Relaxed surfaces of Te3Zr11Sn2 (F222)

Miller indices refer to the conventional cell with roughly a = 15.9 Å, b = 15.8 Å, c = 5.7 Å. A slab's termination, or an adsorbate's site, needn't be the most stable one. Unless it was free, the lattice is the bulk crystal's, which may come from another functional.

A (111) slab (6 Sn, 9 Te and 33 Zr atoms), relaxed in r2SCAN+rVV10 with the first 18 atoms held:
48
Lattice="8.3762 0 0 0.9558 8.425 0 0 0 29.371" pbc="T T F"
Zr 4.699 7.652 11.765
Zr 0.778 4.96 12.553
Te 4.674 1.836 12.933
Zr 7.024 0.046 13.248
Zr 1.788 1.678 13.407
Zr 6.465 5.899 13.38
Zr 3.775 4.652 13.479
Sn 2.276 7.214 13.818
Zr 7.038 3.091 14.224
Zr 4.949 7.878 15.028
Sn 1.321 3.743 15.469
Zr 8.231 6.333 15.724
Zr 0.853 0.854 15.88
Te 5.509 5.058 15.907
Zr 3.98 2.474 16.074
Te 6.344 0.696 16.354
Zr 2.787 5.969 16.818
Zr 7.243 3.277 17.606
Zr 2.603 6.604 7.804
Te 6.516 3.449 8.036
Zr 8.358 7.62 8.058
Zr 3.547 3.645 8.277
Zr 0.576 1.631 8.41
Sn 3.287 0.487 8.698
Zr 5.587 6.259 8.669
Zr 0.57 4.791 9.219
Zr 5.919 1.079 9.922
Sn 3.187 5.4 10.561
Zr 1.738 8.008 10.677
Zr 2.718 2.526 10.759
Te 7.47 6.768 10.824
Zr 5.888 4.164 10.997
Te 8.205 2.341 11.382
Te 2.783 0.152 17.921
Zr 6.071 6.822 18.279
Zr 8.283 0.006 18.496
Zr 4.518 4.238 18.527
Zr 1.915 2.932 18.56
Sn 8.759 5.575 18.682
Zr 5.066 1.463 19.34
Zr 2.952 6.291 20.052
Sn 7.714 2.028 20.56
Zr 6.385 4.763 20.555
Zr 2.036 0.875 20.768
Zr 8.371 7.349 20.981
Te 3.672 3.427 21.289
Zr 0.886 4.334 21.299
Te 5.442 7.554 21.25

A (111) slab (12 Sn, 18 Te and 66 Zr atoms), relaxed in r2SCAN+rVV10 with the first 40 atoms held:
96
Lattice="8.479 0 0 -1.8884 16.6457 0 0 0 30.1597" pbc="T T F"
Zr 3.852 2.938 11.81
Zr 2.907 11.26 11.81
Te 2.351 0.388 12.089
Te 1.407 8.711 12.089
Zr 7.189 4.517 12.553
Zr 6.245 12.84 12.553
Zr 4.072 8.109 13.342
Zr 3.128 16.431 13.342
Te 1.407 3.886 13.722
Te 0.463 12.209 13.722
Zr -0.107 1.348 14.037
Zr -1.051 9.671 14.037
Zr 5.646 2.564 14.169
Zr 0.925 6.735 14.196
Zr 4.702 10.887 14.169
Zr -0.02 15.058 14.196
Zr 4.104 5.097 14.267
Zr 3.159 13.42 14.267
Sn 6.481 6.874 14.607
Sn 5.536 15.197 14.607
Zr 2.92 1.678 15.012
Zr 1.976 10.001 15.012
Zr 7.441 4.293 15.817
Zr 6.497 12.616 15.817
Sn 2.924 7.432 16.257
Sn 1.979 15.755 16.257
Zr 6.276 0.859 16.513
Zr 5.332 9.181 16.513
Te 4.702 3.419 16.696
Zr 0.001 7.572 16.668
Te 3.758 11.742 16.696
Zr -0.944 15.894 16.668
Zr 1.963 4.647 16.863
Zr 1.019 12.97 16.863
Te 0.463 2.098 17.143
Te -0.482 10.421 17.143
Zr 5.301 6.226 17.606
Zr 4.356 14.549 17.606
Zr 3.128 1.495 18.395
Zr 2.184 9.818 18.395
Zr 0.483 2.853 7.864
Zr 5.896 6.466 8.576
Zr 4.888 14.713 8.572
Te 3.241 2.201 8.728
Zr 7.379 0.795 8.793
Zr 6.635 9.207 8.824
Te 2.286 10.533 8.818
Zr 2.981 5.121 9.088
Zr 2.113 13.487 9.064
Zr -0.261 16.314 9.131
Zr 0.754 7.924 9.177
Zr 5.933 3.433 9.331
Zr 4.963 11.797 9.456
Sn -1.045 13.467 9.505
Sn -0.116 5.14 9.606
Zr 3.911 8.295 10.005
Zr 2.868 16.559 10.017
Zr -0.137 10.874 10.703
Zr 0.781 2.542 10.783
Sn 4.791 5.745 11.318
Sn 3.835 14.066 11.351
Zr 7.207 7.495 11.46
Zr 6.257 15.829 11.478
Te 6.59 1.679 11.592
Zr 1.895 5.878 11.597
Te 5.69 9.985 11.612
Zr 0.932 14.198 11.551
Te -0.461 5.532 18.709
Te -1.408 13.825 18.669
Zr 6.502 3.045 19.092
Zr 5.485 11.366 19.111
Zr -0.949 8.386 19.219
Zr 1.178 15.225 19.173
Zr 0.008 0.039 19.285
Zr 3.739 4.273 19.304
Zr 2.176 6.781 19.336
Sn 5.614 0.215 19.453
Sn 4.623 8.548 19.535
Zr 2.661 12.794 19.498
Zr 1.051 3.347 20.171
Zr 0.124 11.598 20.167
Zr 5.567 6.029 20.772
Zr 4.784 14.309 20.798
Zr 4.42 2.409 21.329
Sn 1.084 8.966 21.296
Zr 3.451 10.708 21.307
Sn 1.92 0.751 21.415
Zr -0.592 14.507 21.489
Zr 0.032 6.238 21.574
Zr 6.619 9.151 21.641
Zr 7.273 0.719 21.771
Te 2.815 5.133 21.958
Zr 2.485 15.958 21.975
Te 7.07 3.659 22.07
Te 6.183 11.979 22.097
Te 2.001 13.064 22.418

A (010) slab (8 Sn, 12 Te and 44 Zr atoms), relaxed in r2SCAN+rVV10:
64
Lattice="5.659 0 0 0 15.986 0 0 0 30.7677" pbc="T T F"
Zr 2.829 0 7.412
Te 0 0 7.517
Te 1.485 4.109 8.637
Te 4.174 11.877 8.637
Zr 4.161 2.402 8.733
Zr 1.498 13.584 8.733
Zr 4.232 5.86 8.832
Zr 1.427 10.126 8.832
Zr 1.559 1.154 9.849
Zr 4.1 14.832 9.849
Zr 1.411 6.918 9.931
Zr 4.248 9.068 9.931
Zr 0.002 4.035 11.285
Zr 2.88 4.026 11.304
Zr 2.779 11.96 11.304
Zr 5.657 11.951 11.285
Sn 4.286 1.399 11.476
Sn 1.373 14.587 11.476
Sn 4.282 6.618 11.586
Sn 1.377 9.368 11.586
Zr 1.398 1.174 12.983
Zr 4.261 14.812 12.983
Zr 1.473 6.841 13.099
Zr 4.186 9.145 13.099
Te 1.431 4.002 13.922
Te 4.228 11.984 13.922
Zr 4.286 2.417 14.283
Zr 4.24 5.594 14.347
Zr 1.419 10.392 14.347
Zr 1.373 13.569 14.283
Zr 0 0 15.317
Te 2.829 0 15.332
Te 0 7.993 15.436
Zr 2.829 7.993 15.451
Zr 1.411 2.399 16.42
Zr 4.248 13.587 16.42
Zr 1.457 5.576 16.485
Zr 4.202 10.41 16.485
Te 4.261 3.991 16.845
Te 1.398 11.995 16.845
Zr 4.303 1.152 17.669
Zr 1.356 14.834 17.669
Zr 4.227 6.819 17.785
Zr 1.432 9.167 17.785
Sn 1.452 1.375 19.182
Sn 4.207 14.611 19.182
Sn 1.457 6.594 19.291
Sn 4.202 9.392 19.291
Zr 0.05 3.967 19.463
Zr 2.831 3.958 19.483
Zr 2.828 12.028 19.483
Zr 5.609 12.019 19.463
Zr 4.241 1.075 20.837
Zr 1.418 14.911 20.837
Zr 4.389 6.839 20.918
Zr 1.27 9.147 20.918
Zr 1.403 2.133 21.936
Zr 4.256 13.853 21.936
Zr 1.332 5.591 22.034
Zr 4.327 10.395 22.034
Te 4.314 3.884 22.131
Te 1.345 12.102 22.131
Te 2.829 7.993 23.251
Zr 0 7.993 23.356

A (100) slab (4 Sn, 6 Te and 22 Zr atoms), relaxed in r2SCAN+rVV10 with the first 11 atoms held:
32
Lattice="5.659 0 0 -2.8295 7.8838 0 0 0 29.3873" pbc="T T F"
Zr 1.368 2.367 12.649
Zr 1.462 5.517 12.649
Sn -1.415 3.942 12.882
Zr 4.264 1.11 13.894
Zr -1.434 6.774 13.894
Te 1.415 1.395 15.493
Zr -0.03 3.942 15.493
Zr 2.86 3.942 15.493
Te 1.415 6.489 15.493
Zr 4.225 1.11 17.092
Zr -1.395 6.774 17.092
Te 4.263 1.395 7.459
Te -1.434 6.489 7.459
Zr 2.775 3.926 7.703
Zr 0.054 3.958 7.703
Zr 1.354 1.185 8.908
Zr 1.476 6.699 8.908
Sn 1.415 3.942 10.2
Zr 4.304 2.411 10.32
Zr -1.475 5.473 10.32
Zr 0 0 11.398
Te 2.829 0 11.413
Sn -1.415 3.942 18.104
Zr 1.451 2.407 18.42
Zr 1.378 5.477 18.42
Te 0 0 19.38
Zr 2.829 0 19.44
Zr 4.228 2.315 20.589
Zr -1.398 5.569 20.589
Sn 1.415 3.942 21.173
Zr 1.346 0.97 21.701
Zr 1.484 6.914 21.701

A (001) slab (8 Sn, 12 Te and 44 Zr atoms), relaxed in r2SCAN+rVV10 with the first 28 atoms held:
64
Lattice="11.2269 0 0 0.1543 11.2258 0 0 0 26.2877" pbc="T T F"
Zr 8.744 0.876 11.697
Te 3.825 1.813 11.744
Zr 0.928 2.474 11.725
Sn 9.445 3.78 11.744
Sn 1.936 7.446 11.744
Zr 10.453 8.752 11.725
Te 7.556 9.412 11.744
Zr 2.637 10.35 11.697
Zr 6.532 3.118 11.791
Zr 3.204 4.719 11.764
Zr 8.177 6.507 11.764
Zr 4.849 8.107 11.791
Zr 0.077 5.613 13.129
Te 0 0 13.159
Zr 5.613 0 13.189
Zr 5.691 5.613 13.159
Zr 8.173 4.737 14.527
Zr 3.208 6.489 14.527
Zr 2.486 0.894 14.593
Sn 7.472 1.833 14.574
Zr 10.385 2.495 14.621
Zr 4.763 3.139 14.554
Te 1.866 3.8 14.574
Te 9.515 7.426 14.574
Zr 6.619 8.087 14.554
Zr 0.996 8.731 14.621
Sn 3.909 9.393 14.574
Zr 8.895 10.332 14.593
Te 0 0 7.344
Zr 5.691 5.613 7.451
Zr 5.613 0 7.611
Sn 7.48 1.929 8.911
Te 1.905 3.728 8.905
Te 9.476 7.498 8.905
Sn 3.901 9.297 8.911
Zr 2.553 0.782 8.953
Zr 4.804 3.172 8.99
Zr 8.144 4.824 9.019
Zr 3.237 6.402 9.019
Zr 6.577 8.053 8.99
Zr 8.829 10.444 8.953
Zr 10.429 2.477 9.116
Zr 0.952 8.748 9.116
Zr 0.077 5.613 10.146
Zr 0 0 10.248
Zr 5.613 0 10.257
Te 5.691 5.613 10.317
Zr 0.077 5.613 16.034
Te 5.691 5.613 16.102
Zr 0 0 16.224
Zr 5.613 0 16.168
Zr 6.565 3.022 17.142
Zr 4.817 8.204 17.142
Zr 8.698 0.799 17.164
Zr 0.909 2.623 17.246
Zr 3.053 4.779 17.168
Zr 8.328 6.446 17.168
Zr 10.472 8.603 17.246
Zr 2.683 10.427 17.164
Te 3.822 1.912 17.471
Sn 9.408 3.72 17.493
Sn 1.974 7.505 17.493
Te 7.56 9.314 17.471
Zr 0.077 5.613 18.699

A (100) slab (8 Sn, 12 Te and 44 Zr atoms), relaxed in r2SCAN+rVV10:
64
Lattice="5.659 0 0 0 15.7677 0 0 0 30.986" pbc="T T F"
Te 1.456 9.217 7.523
Te 1.373 14.434 7.523
Zr 5.61 11.8 7.796
Zr 2.878 11.852 7.796
Zr 4.21 9.055 8.975
Zr 4.278 14.597 8.975
Zr 1.426 1.039 9.232
Zr 1.404 6.845 9.232
Sn 1.415 3.942 9.764
Sn 4.244 11.826 10.309
Zr 4.307 2.288 10.377
Zr 4.181 5.596 10.377
Zr 1.453 10.323 10.351
Zr 1.376 13.328 10.351
Te 0.015 7.939 11.505
Zr 2.854 7.974 11.463
Te 2.814 15.712 11.505
Zr 5.634 15.678 11.463
Zr 1.356 2.378 12.492
Zr 1.474 5.505 12.492
Sn 4.244 3.942 12.828
Zr 4.214 10.236 12.781
Zr 4.274 13.416 12.781
Sn 1.415 11.826 12.949
Zr 4.254 1.093 13.851
Zr 4.235 6.791 13.851
Zr 1.433 9.009 13.92
Zr 1.397 14.642 13.92
Te 1.416 1.392 15.392
Zr 2.856 3.944 15.431
Zr 5.633 3.94 15.431
Te 1.413 6.492 15.392
Te 4.243 9.276 15.594
Zr 0.026 11.823 15.555
Zr 2.803 11.828 15.555
Te 4.246 14.376 15.594
Zr 4.226 1.126 17.066
Zr 4.262 6.758 17.066
Zr 1.405 8.976 17.135
Zr 1.424 14.675 17.135
Sn 4.244 3.942 18.037
Zr 1.445 2.352 18.205
Zr 1.385 5.532 18.205
Sn 1.415 11.826 18.158
Zr 4.303 10.262 18.494
Zr 4.185 13.389 18.494
Zr 2.805 0.09 19.523
Te 5.644 0.055 19.481
Zr 0.025 7.794 19.523
Te 2.845 7.829 19.481
Zr 4.206 2.44 20.635
Zr 4.283 5.444 20.635
Zr 1.352 10.171 20.609
Zr 1.478 13.48 20.609
Sn 1.415 3.942 20.677
Sn 4.244 11.826 21.222
Zr 4.233 8.923 21.754
Zr 4.255 14.729 21.754
Zr 1.449 1.171 22.011
Zr 1.381 6.713 22.011
Zr 0.049 3.916 23.19
Zr 2.781 3.968 23.19
Te 4.203 1.334 23.463
Te 4.286 6.55 23.463

A (001) slab (16 Sn, 24 Te and 88 Zr atoms), relaxed in r2SCAN+rVV10:
128
Lattice="15.7677 0 0 0 15.986 0 0 0 26.3786" pbc="T T F"
Te 0.033 15.948 7.401
Zr 0.026 8.12 7.504
Zr 11.998 11.973 7.663
Zr 3.893 12.127 7.712
Te 9.279 3.975 8.846
Sn 3.999 1.336 8.898
Te 14.488 4.009 8.948
Sn 3.946 6.7 8.933
Te 6.582 11.994 8.879
Sn 11.801 14.661 8.887
Zr 1.115 5.77 9.015
Sn 11.872 9.289 8.957
Zr 14.554 13.586 8.992
Zr 1.185 2.284 9.064
Zr 13.529 6.827 9.107
Zr 2.375 9.198 9.069
Zr 5.412 9.294 9.12
Zr 14.629 10.353 9.063
Zr 5.376 14.664 9.1
Zr 2.369 14.785 9.107
Zr 13.482 1.196 9.198
Zr 6.733 2.476 9.19
Zr 6.724 5.591 9.168
Zr 10.265 6.78 9.208
Zr 9.142 10.403 9.173
Te 1.332 11.992 9.178
Zr 9.139 13.444 9.212
Zr 10.342 1.218 9.266
Zr 4.023 4.02 10.056
Zr 7.846 7.983 10.062
Te 7.845 15.946 10.14
Zr 11.873 3.991 10.185
Zr 11.809 11.976 10.314
Zr 15.765 15.93 10.314
Te 0.042 8.035 10.393
Zr 4.016 11.975 10.459
Te 1.447 4.011 11.644
Zr 2.333 1.144 11.749
Zr 5.549 1.169 11.739
Zr 8.975 2.348 11.742
Zr 9.001 5.595 11.747
Zr 6.775 10.347 11.737
Zr 6.792 13.605 11.745
Zr 13.409 14.846 11.732
Sn 11.861 1.441 11.849
Zr 14.723 2.385 11.79
Te 6.456 4.02 11.796
Zr 14.701 5.628 11.814
Sn 11.86 6.574 11.848
Zr 2.324 6.843 11.84
Zr 5.511 6.856 11.782
Zr 10.242 9.09 11.775
Zr 13.45 9.127 11.843
Te 14.377 11.99 11.823
Zr 1.1 13.579 11.841
Sn 3.934 14.588 11.84
Zr 10.198 14.847 11.767
Sn 3.928 9.373 11.888
Zr 1.102 10.378 11.901
Te 9.274 11.939 11.88
Zr 3.904 3.988 13.137
Te 7.888 7.978 13.121
Zr 7.865 15.98 13.092
Zr 11.799 4.011 13.175
Zr 3.98 11.981 13.242
Zr 11.853 12.004 13.203
Zr 0.018 7.987 13.286
Te 15.764 15.971 13.257
Zr 10.201 1.134 14.535
Sn 3.955 1.38 14.49
Zr 6.782 2.385 14.477
Te 14.378 3.946 14.499
Zr 6.784 5.586 14.538
Sn 3.95 6.595 14.539
Sn 11.79 9.434 14.53
Sn 11.792 14.567 14.53
Zr 5.559 14.836 14.539
Zr 13.41 1.097 14.604
Zr 1.109 2.354 14.641
Te 9.275 3.997 14.555
Zr 1.092 5.612 14.634
Zr 10.242 6.853 14.646
Zr 13.453 6.854 14.612
Zr 5.551 9.137 14.63
Zr 2.335 9.162 14.64
Zr 14.677 10.341 14.636
Zr 8.928 10.378 14.588
Te 1.428 12.013 14.582
Zr 8.951 13.621 14.565
Zr 14.65 13.588 14.632
Zr 2.373 14.849 14.596
Te 6.437 12.004 14.735
Zr 3.867 3.983 15.919
Te 7.842 0.042 15.986
Zr 11.842 3.983 16.065
Zr 7.886 7.937 16.065
Te 0.039 7.953 16.238
Zr 11.778 11.984 16.194
Zr 3.861 12.012 16.323
Zr 0.038 15.976 16.316
Zr 13.309 9.211 17.113
Zr 14.51 2.41 17.206
Te 6.552 3.999 17.201
Zr 14.512 5.451 17.166
Zr 10.169 9.189 17.181
Zr 1.151 10.469 17.189
Zr 1.159 13.584 17.211
Zr 13.387 14.773 17.171
Zr 5.509 1.205 17.31
Zr 2.472 1.301 17.259
Zr 9.022 2.36 17.316
Zr 2.508 6.671 17.279
Zr 5.515 6.792 17.272
Zr 6.699 10.277 17.314
Zr 10.123 14.82 17.272
Sn 11.78 1.296 17.421
Zr 9.097 5.593 17.387
Te 9.164 12.002 17.431
Zr 6.769 13.763 17.363
Sn 3.938 14.693 17.446
Te 1.302 4.001 17.5
Sn 11.85 6.668 17.491
Sn 3.885 9.329 17.48
Te 14.373 11.968 17.533
Zr 11.654 3.98 18.716
Zr 3.991 4.134 18.667
Zr 7.858 0.127 18.874
Te 7.85 7.955 18.978
